Relaxed structures from a DFT study of gaseous MoF5(SH); name: pentafluoro(sulfanyl)molybdenum

They can include metastable forms and fragments. An ion may have rearranged or come apart. Learned potentials proposed many of the starting structures.

The neutral form of MoF5(SH) (5 F, 1 H, 1 Mo and 1 S atoms, singlet), relaxed in ωB97X-D3(BJ):
8
pbc="F F F"
Mo 0.327 0.267 -0.088
F -0.236 0.913 -1.7
F 1.52 -0.714 -1.056
F 0.858 2.011 0.202
F -1.158 0.75 0.88
F 1.408 -0.093 1.34
S -0.818 -1.745 -0.139
H -1.902 -1.39 0.561

The cation of MoF5(SH) (5 F, 1 H, 1 Mo and 1 S atoms, charge +1, doublet), relaxed in ωB97X-D3(BJ):
8
pbc="F F F"
Mo 0.682 0.536 0.327
F -1.279 -0.859 -1.877
F 1.694 -0.044 -1.014
F 1.843 1.847 0.767
F -0.806 1.507 0.175
F 0.543 -0.318 1.899
S -0.785 -1.467 -0.503
H -1.891 -1.202 0.227

The anion of MoF5(SH) (5 F, 1 H, 1 Mo and 1 S atoms, charge -1, doublet), relaxed in ωB97X-D3(BJ):
8
pbc="F F F"
Mo 0.309 0.233 -0.028
F -0.348 1.058 -1.551
F 1.74 -0.509 -1.031
F 1.31 1.844 0.279
F -1.154 0.929 0.975
F 1.067 -0.413 1.534
S -0.914 -1.762 -0.424
H -2.01 -1.38 0.246

The neutral form of MoF4(SH) (4 F, 1 H, 1 Mo and 1 S atoms, doublet), relaxed in ωB97X-D3(BJ):
7
pbc="F F F"
Mo 0.142 -0.434 -0.196
F 1.103 -0.182 -1.783
F 1.638 -1.056 0.613
F -0.822 -0.689 1.396
F -1.206 -1.203 -1.128
S -0.077 1.789 -0.025
H -0.778 1.774 1.123

The cation of MoF4(SH) (4 F, 1 H, 1 Mo and 1 S atoms, charge +1, singlet), relaxed in ωB97X-D3(BJ):
7
pbc="F F F"
Mo 0.287 0.415 -0.136
F 2.022 0.288 0.221
F 0.347 -0.927 -1.325
F -0.478 1.518 -1.3
F -0.001 1.53 1.237
S -1.085 -0.884 1.07
H -1.092 -1.939 0.232

The anion of MoF4(SH) (4 F, 1 H, 1 Mo and 1 S atoms, charge -1, triplet), relaxed in ωB97X-D3(BJ):
7
pbc="F F F"
Mo 0.148 -0.388 -0.201
F 1.159 -0.132 -1.878
F 1.648 -1.196 0.582
F -0.866 -0.665 1.483
F -1.156 -1.364 -1.13
S -0.116 1.901 0
H -0.816 1.843 1.144
